Relaxed structures: Hg0.0625Mg0.9375S0.6875Se0.25Te0.0625/InP on InP(110)

Each layer is strained to the substrate's lattice, and an alloy is one quasirandom cell.

Bulk Hg0.0625Mg0.9375S0.6875Se0.25Te0.0625, strained in its (110) plane (1 Hg, 15 Mg, 11 S, 4 Se and 1 Te atoms), relaxed in r2SCAN+rVV10:
32
Lattice="8.3226 0 0 0 11.77 0 0 0 8.0526" pbc="T T T"
Mg 4.094 0.038 1.011
S 2.098 4.42 0.995
Te 6.231 4.435 1
Mg 0.18 5.96 0.967
Mg 3.986 6.018 0.983
S 2.183 10.254 0.996
Se 6.169 10.275 0.988
Hg 0.073 11.751 0.996
S 4.091 1.461 3.04
Mg 2.093 2.985 3.033
S 4.107 7.388 3.04
Mg 6.173 8.761 3.044
Mg 2.146 8.89 3.048
S 0.075 1.513 3.093
Mg 6.237 2.721 3.112
Se 0.051 7.409 3.067
S 2.101 4.428 5.05
Se 6.227 4.41 5.041
Mg 4.1 5.905 5.03
S 2.082 10.328 5.038
Se 6.213 10.352 5.046
Mg 0.07 11.745 5.008
Mg 4.052 0.026 5.052
Mg 0.066 5.845 5.114
S 0.067 1.499 6.944
S 4.09 1.459 7.045
Mg 6.231 2.711 6.956
Mg 2.088 2.951 7.04
S 0.063 7.41 7.032
S 4.106 7.407 7.001
Mg 6.244 8.701 7.017
Mg 2.085 8.864 7.014

A superlattice of the two layers (2 Hg, 32 In, 30 Mg, 32 P, 22 S, 8 Se and 2 Te atoms), relaxed in r2SCAN:
128
Lattice="8.3226 0 0 0 11.77 0 0 0 32.7505" pbc="T T T"
Hg 0.064 0.137 0.874
Mg 0.193 5.915 1.012
Mg 4.08 0 1.079
S 2.1 4.36 1.074
Te 6.231 4.403 1.091
Mg 3.974 5.977 1.097
S 2.137 10.253 1.054
Se 6.189 10.279 1.075
S 4.091 1.399 3.115
Mg 2.082 2.882 3.094
Se 0.06 7.347 3.119
S 4.095 7.344 3.133
Mg 6.178 8.677 3.074
Mg 2.138 8.855 3.085
S 0.071 1.445 3.174
Mg 6.241 2.623 3.179
S 2.098 4.363 5.081
Se 6.221 4.36 5.067
Mg 0.071 5.775 5.149
Mg 4.085 5.835 5.096
S 2.092 10.268 5.088
Se 6.232 10.276 5.079
Mg 0.087 11.687 5.079
Mg 4.075 11.712 5.101
S 0.064 1.456 6.999
Mg 6.229 2.664 6.986
S 4.096 1.409 7.071
Mg 2.097 2.894 7.066
S 0.061 7.343 7.063
S 4.105 7.334 7.062
Mg 6.241 8.628 7.054
Mg 2.089 8.787 7.05
Mg 0.178 5.891 9.038
S 2.096 4.357 9.064
Te 6.231 4.363 9.11
Mg 3.987 5.941 9.089
S 2.172 10.213 9.065
Se 6.143 10.215 9.069
Hg 0.043 11.697 9.099
Mg 4.078 11.768 9.085
S 4.089 1.403 11.117
Mg 2.09 2.906 11.074
S 4.096 7.332 11.126
Se 0.063 7.356 11.133
Mg 6.172 8.681 11.112
Mg 2.151 8.858 11.11
S 0.068 1.457 11.205
Mg 6.229 2.657 11.235
S 2.096 4.355 13.069
Se 6.226 4.359 13.15
Mg 4.093 5.818 13.084
S 2.094 10.277 13.105
Se 6.231 10.288 13.099
Mg 0.077 11.694 13.118
Mg 4.085 11.721 13.108
Mg 0.068 5.762 13.15
Mg 2.084 2.871 15.047
S 4.144 7.332 15.048
Mg 2.082 8.749 15.049
S 0.022 1.449 15.073
S 4.142 1.454 15.071
S 0.018 7.329 15.071
Mg 6.242 8.691 15.109
Mg 6.243 2.798 15.164
P 2.079 4.415 17.037
P 2.08 10.292 17.04
P 6.244 4.422 17.074
P 6.244 10.296 17.052
In 0.006 5.854 17.202
In 4.156 5.851 17.183
In 0.006 11.73 17.192
In 4.157 11.727 17.19
P 4.163 1.541 19.181
P 8.322 1.543 19.181
In 2.082 3.022 19.164
In 6.242 3.03 19.189
P 4.164 7.428 19.179
P 8.322 7.432 19.191
In 2.083 8.907 19.169
In 6.241 8.916 19.181
In 0.003 0.069 21.264
In 4.16 0.07 21.268
P 2.082 4.476 21.265
P 6.242 4.483 21.278
In 0.003 5.955 21.272
In 4.16 5.956 21.265
P 2.082 10.363 21.265
P 6.242 10.366 21.278
P 0.003 1.539 23.346
In 6.242 3.006 23.347
P 4.159 1.537 23.354
In 2.082 3.014 23.353
P 0.003 7.426 23.355
P 4.16 7.425 23.351
In 2.082 8.9 23.351
In 6.242 8.896 23.358
In 0.002 0.069 25.428
In 4.16 0.07 25.441
P 2.081 4.482 25.442
P 6.242 4.489 25.414
In 0.002 5.956 25.438
In 4.16 5.957 25.437
P 2.081 10.365 25.439
P 6.242 10.369 25.44
P 4.166 1.542 27.525
P 8.318 1.545 27.507
In 2.083 3.012 27.527
In 6.24 3.026 27.489
P 4.167 7.423 27.524
P 8.318 7.42 27.525
In 2.081 8.882 27.514
In 6.242 8.903 27.525
In 0.006 0.05 29.573
In 4.154 0.079 29.617
P 2.084 4.509 29.604
P 6.24 4.505 29.562
In 0.003 5.987 29.64
In 4.16 5.987 29.637
P 2.086 10.371 29.587
P 6.236 10.365 29.619
In 6.192 2.887 31.506
P 0.027 1.559 31.619
In 2.136 2.976 31.618
In 6.235 8.789 31.625
In 2.091 8.861 31.62
P 0.029 7.402 31.749
P 4.138 1.446 31.755
P 4.134 7.379 31.763
